Relaxed crystal structures

GaMoO2 (P-6m2), relaxed in r2SCAN:
{"group": "P-6m2", "cell": {"a": 2.807, "c": 8.747}, "sites": [["Ga", "1a", 0, 0, 0], ["Mo", "1b", 0, 0, 0.5], ["O", "2h", "1/3", "2/3", 0.3601]]}

GaMoO2 (P21/m), relaxed in r2SCAN:
{"group": "P2_1/m", "cell": {"a": 4.906, "b": 2.866, "c": 7.684, "beta": 115.09}, "sites": [["Mo", "2e", 0.797, 0.25, 0.0086], ["O", "2e", 0.5198, 0.25, 0.1559], ["O", "2e", 0.0474, 0.75, 0.202], ["Ga", "2e", 0.2575, -0.25, 0.5108]]}

GaMoO2 (P21/m), relaxed in r2SCAN:
{"group": "P2_1/m", "cell": {"a": 6.036, "b": 3.054, "c": 15.448, "beta": 90.62}, "sites": [["Ga", "2e", 0.6488, 0.75, 0.0655], ["O", "2e", 0.8504, 0.25, 0.0659], ["O", "2e", 0.3983, 0.25, 0.0596], ["Ga", "2e", 0.1271, 0.25, 0.1225], ["O", "2e", 0.1306, 0.75, 0.1894], ["O", "2e", 0.6235, 0.75, 0.1897], ["Ga", "2e", 0.6293, 0.25, 0.2528], ["Mo", "2e", 0.1321, 0.75, 0.333], ["O", "2e", 0.8867, 0.25, 0.319], ["O", "2e", 0.3728, 0.25, 0.3171], ["Mo", "2e", 0.8814, 0.25, 0.4548], ["Mo", "2e", 0.3791, 0.25, 0.4529]]}

GaMoO2 (P-1), relaxed in r2SCAN:
{"group": "P-1", "cell": {"a": 6.038, "b": 6.075, "c": 15.489, "alpha": 90.03, "beta": 90.49, "gamma": 90.02}, "sites": [["Ga", "2i", 0.6459, 0.3725, 0.0658], ["Ga", "2i", 0.6498, 0.8778, 0.0653], ["O", "2i", 0.8535, 0.1262, 0.0653], ["O", "2i", 0.8472, 0.6243, 0.0663], ["O", "2i", 0.3971, 0.1247, 0.0597], ["O", "2i", 0.399, 0.6255, 0.0594], ["Ga", "2i", 0.1269, 0.1255, 0.1247], ["Ga", "2i", 0.126, 0.6252, 0.12], ["O", "2i", 0.13, 0.38, 0.1897], ["O", "2i", 0.1295, 0.8708, 0.1895], ["O", "2i", 0.6219, 0.3695, 0.1897], ["O", "2i", 0.623, 0.8813, 0.1894], ["Ga", "2i", 0.6272, 0.1253, 0.2579], ["Ga", "2i", 0.6288, 0.6256, 0.2478], ["Mo", "2i", 0.1305, 0.3995, 0.333], ["Mo", "2i", 0.1302, 0.8518, 0.3325], ["O", "2i", 0.8968, 0.1253, 0.3183], ["O", "2i", 0.8706, 0.6254, 0.3205], ["O", "2i", 0.3589, 0.1251, 0.3168], ["O", "2i", 0.3874, 0.6261, 0.319], ["Mo", "2i", 0.8823, 0.1229, 0.4533], ["Mo", "2i", 0.88, 0.6269, 0.4561], ["Mo", "2i", 0.3744, 0.1234, 0.4523], ["Mo", "2i", 0.3811, 0.6266, 0.4544]]}

GaMoO2 (P21/m), relaxed in r2SCAN:
{"group": "P2_1/m", "cell": {"a": 6.057, "b": 3.062, "c": 45.583, "beta": 91.52}, "sites": [["Ga", "2e", 0.642, 0.75, 0.0234], ["O", "2e", 0.8467, 0.25, 0.0214], ["O", "2e", 0.402, 0.25, 0.0198], ["Ga", "2e", 0.1281, 0.25, 0.0387], ["O", "2e", 0.1392, 0.75, 0.0613], ["O", "2e", 0.6264, 0.75, 0.0653], ["Ga", "2e", 0.6377, 0.25, 0.0877], ["Ga", "2e", 0.1208, 0.75, 0.1033], ["O", "2e", 0.9188, 0.25, 0.105], ["O", "2e", 0.3643, 0.25, 0.1068], ["Ga", "2e", 0.4107, 0.25, 0.1493], ["O", "2e", 0.6163, 0.75, 0.1483], ["O", "2e", 0.1666, 0.75, 0.1465], ["Ga", "2e", 0.8961, 0.75, 0.1667], ["O", "2e", 0.9022, 0.25, 0.1895], ["O", "2e", 0.3943, 0.25, 0.191], ["Ga", "2e", 0.4126, 0.75, 0.2128], ["Mo", "2e", 0.9031, 0.25, 0.2362], ["O", "2e", 0.6677, 0.75, 0.2344], ["O", "2e", 0.146, 0.75, 0.2324], ["Mo", "2e", 0.0881, 0.75, 0.2767], ["O", "2e", 0.3259, 0.25, 0.2795], ["O", "2e", 0.8445, 0.25, 0.281], ["Ga", "2e", 0.58, 0.25, 0.3021], ["O", "2e", 0.5934, 0.75, 0.3245], ["O", "2e", 0.0911, 0.75, 0.3231], ["Ga", "2e", 0.0953, 0.25, 0.3446], ["Mo", "2e", 0.6012, 0.75, 0.3724], ["O", "2e", 0.3565, 0.25, 0.367], ["O", "2e", 0.8432, 0.25, 0.367], ["Mo", "2e", 0.3563, 0.25, 0.4131], ["Mo", "2e", 0.8585, 0.25, 0.413], ["Mo", "2e", 0.1144, 0.75, 0.4468], ["Mo", "2e", 0.6138, 0.75, 0.4453], ["Mo", "2e", 0.3708, 0.25, 0.4832], ["Mo", "2e", 0.8723, 0.25, 0.4827]]}

GaMoO2 (C2/m), relaxed in r2SCAN:
{"group": "C2/m", "cell": {"a": 102.855, "b": 3.048, "c": 6.04, "beta": 89.87}, "sites": [["Mo", "4i", 0.0002, 0, 0.25], ["Mo", "4i", 0.0157, 0.5, 0.9984], ["Mo", "4i", 0.0157, 0.5, 0.5004], ["Mo", "4i", 0.0323, 0, 0.2488], ["Mo", "4i", 0.0313, 0, 0.7488], ["Mo", "4i", 0.0466, 0.5, 0.9943], ["Mo", "4i", 0.0467, 0.5, 0.5021], ["Mo", "4i", 0.0647, 0, 0.2476], ["O", "4i", 0.067, 0.5, 0.4924], ["O", "4i", 0.0669, 0.5, 1.0028], ["Ga", "4i", 0.0768, 0.5, 0.7478], ["O", "4i", 0.0862, 0, 0.7532], ["O", "4i", 0.0861, 0, 0.2431], ["Ga", "4i", 0.0964, 0.5, 0.2449], ["O", "4i", 0.1058, 0.5, 0.9719], ["O", "4i", 0.1048, 0.5, 0.5206], ["Ga", "4i", 0.1048, 0, 0.7263], ["O", "4i", 0.1235, 0, 0.7646], ["O", "4i", 0.1243, 0, 0.2124], ["Ga", "4i", 0.125, 0.5, 1.0102], ["Ga", "4i", 0.1323, 0, 0.4885], ["O", "4i", 0.1422, 0.5, 0.4959], ["O", "4i", 0.1436, 0.5, 0.9801], ["Ga", "4i", 0.1537, 0, 0.9867], ["O", "4i", 0.1623, 0, 0.7104], ["O", "4i", 0.1613, 0, 0.2644], ["Ga", "4i", 0.1609, 0.5, 0.4675], ["O", "4i", 0.1799, 0.5, 0.5037], ["O", "4i", 0.1807, 0.5, 0.9543], ["Ga", "4i", 0.1813, 0, 0.7481], ["Ga", "4i", 0.1891, 0.5, 0.2295], ["O", "4i", 0.1992, 0, 0.2318], ["O", "4i", 0.1997, 0, 0.7206], ["Ga", "4i", 0.2095, 0.5, 0.7391], ["O", "4i", 0.2186, 0.5, 0.4725], ["O", "4i", 0.2186, 0.5, 0.993], ["Mo", "4i", 0.2203, 0, 0.2273], ["Mo", "4i", 0.2382, 0.5, 0.3807], ["O", "4i", 0.2396, 0, 0.1557], ["O", "4i", 0.2415, 0, 0.6027]]}

GaMoO2 (P2/m), relaxed in r2SCAN:
{"group": "P2/m", "cell": {"a": 7.592, "b": 2.937, "c": 8.764, "beta": 87.71}, "sites": [["Mo", "2m", 0.1501, 0, 0.0474], ["Mo", "2n", 0.0963, 0.5, 0.7874], ["O", "2m", 0.2892, 0, 0.8369], ["O", "2m", 0.084, 0, 0.2813], ["O", "2n", 0.3667, 0.5, 0.1165], ["O", "2n", 0.2093, 0.5, 0.5592], ["Ga", "2m", 0.4699, 0, 0.224], ["Ga", "2m", 0.2649, 0, 0.4401]]}

GaMoO2 (P21/m), no spin, relaxed in r2SCAN:
{"group": "P2_1/m", "cell": {"a": 7.547, "b": 5.882, "c": 8.78, "beta": 92.31}, "sites": [["Ga", "2e", 0.0237, 0.25, 0.2246], ["Ga", "2e", 0.2399, 0.25, 0.4348], ["Ga", "2e", 0.772, 0.25, 0.5522], ["Ga", "2e", 0.9667, 0.25, 0.7744], ["Mo", "2e", 0.3499, 0.25, 0.055], ["Mo", "2e", 0.6497, 0.25, 0.9553], ["Mo", "4f", 0.405, 0.0227, 0.7873], ["O", "2e", 0.206, 0.25, 0.8442], ["O", "2e", 0.4301, 0.25, 0.2826], ["O", "2e", 0.5964, 0.25, 0.7176], ["O", "2e", 0.7786, 0.25, 0.1697], ["O", "4f", 0.1313, 0.0017, 0.1178], ["O", "4f", 0.29, 0.0049, 0.5594]]}

GaMoO2 (P21/m), relaxed in r2SCAN:
{"group": "P2_1/m", "cell": {"a": 6.004, "b": 3.057, "c": 46.24, "beta": 92.01}, "sites": [["Mo", "2e", 0.5933, 0.75, 0.0201], ["O", "2e", 0.8307, 0.25, 0.0222], ["O", "2e", 0.3494, 0.25, 0.0237], ["Ga", "2e", 0.0868, 0.25, 0.0439], ["O", "2e", 0.1068, 0.75, 0.0655], ["O", "2e", 0.5962, 0.75, 0.0663], ["Ga", "2e", 0.6043, 0.25, 0.0887], ["Ga", "2e", 0.0884, 0.75, 0.1068], ["O", "2e", 0.8849, 0.25, 0.1073], ["O", "2e", 0.3376, 0.25, 0.1095], ["Ga", "2e", 0.3899, 0.25, 0.1515], ["O", "2e", 0.5935, 0.75, 0.151], ["O", "2e", 0.1407, 0.75, 0.1488], ["Ga", "2e", 0.8741, 0.75, 0.1696], ["O", "2e", 0.8819, 0.25, 0.1921], ["O", "2e", 0.3716, 0.25, 0.1927], ["Ga", "2e", 0.3922, 0.75, 0.2143], ["Mo", "2e", 0.8848, 0.25, 0.2382], ["O", "2e", 0.6481, 0.75, 0.2361], ["O", "2e", 0.1291, 0.75, 0.2345], ["Mo", "2e", 0.0739, 0.75, 0.2782], ["O", "2e", 0.3125, 0.25, 0.281], ["O", "2e", 0.8289, 0.25, 0.2824], ["Ga", "2e", 0.5673, 0.25, 0.3039], ["O", "2e", 0.5823, 0.75, 0.3258], ["O", "2e", 0.0792, 0.75, 0.324], ["Ga", "2e", 0.0847, 0.25, 0.3453], ["Mo", "2e", 0.5926, 0.75, 0.3733], ["O", "2e", 0.3473, 0.25, 0.3678], ["O", "2e", 0.8347, 0.25, 0.3678], ["Mo", "2e", 0.3399, 0.25, 0.4132], ["Mo", "2e", 0.8627, 0.25, 0.4131], ["Ga", "2e", 0.1087, 0.75, 0.4501], ["Mo", "2e", 0.6108, 0.75, 0.4443], ["Mo", "2e", 0.3762, 0.25, 0.4839], ["Mo", "2e", 0.8639, 0.25, 0.4847]]}

GaO (P63/mmc), no spin, relaxed in r2SCAN:
{"group": "P6_3/mmc", "cell": {"a": 3.078, "c": 12.684}, "sites": [["Ga", "4f", "1/3", "2/3", 0.1522], ["O", "4f", "1/3", "2/3", 0.5972]]}

GaMoO2 (P-1), relaxed in r2SCAN:
{"group": "P-1", "cell": {"a": 2.94, "b": 6.439, "c": 19.794, "alpha": 95.41, "beta": 92.07, "gamma": 102.64}, "sites": [["Ga", "2i", 0.096, 0.0691, 0.2252], ["Ga", "2i", 0.1353, 0.2457, 0.0596], ["Ga", "2i", 0.184, 0.4691, 0.8032], ["Ga", "2i", 0.4143, 0.7808, 0.0901], ["Mo", "2i", 0.0561, 0.3152, 0.6529], ["Mo", "2i", 0.104, 0.8129, 0.4766], ["Mo", "2i", 0.3494, 0.4416, 0.4337], ["Mo", "2i", 0.3647, 0.945, 0.6114], ["O", "2i", 0.0452, 0.1716, 0.8389], ["O", "2i", 0.0771, 0.9844, 0.3121], ["O", "2i", 0.1375, 0.2965, 0.97], ["O", "2i", 0.2142, 0.6311, 0.6407], ["O", "2i", 0.2753, 0.4831, 0.1253], ["O", "2i", 0.3295, 0.77, 0.7869], ["O", "2i", 0.3688, 0.6087, 0.2595], ["O", "2i", 0.4391, 0.9162, 0.9258]]}

MoO (P-3m1), no spin, relaxed in r2SCAN:
{"group": "P-3m1", "cell": {"a": 2.829, "c": 7.458}, "sites": [["Mo", "2d", "1/3", "2/3", 0.1604], ["O", "2d", "2/3", "1/3", 0.3189]]}
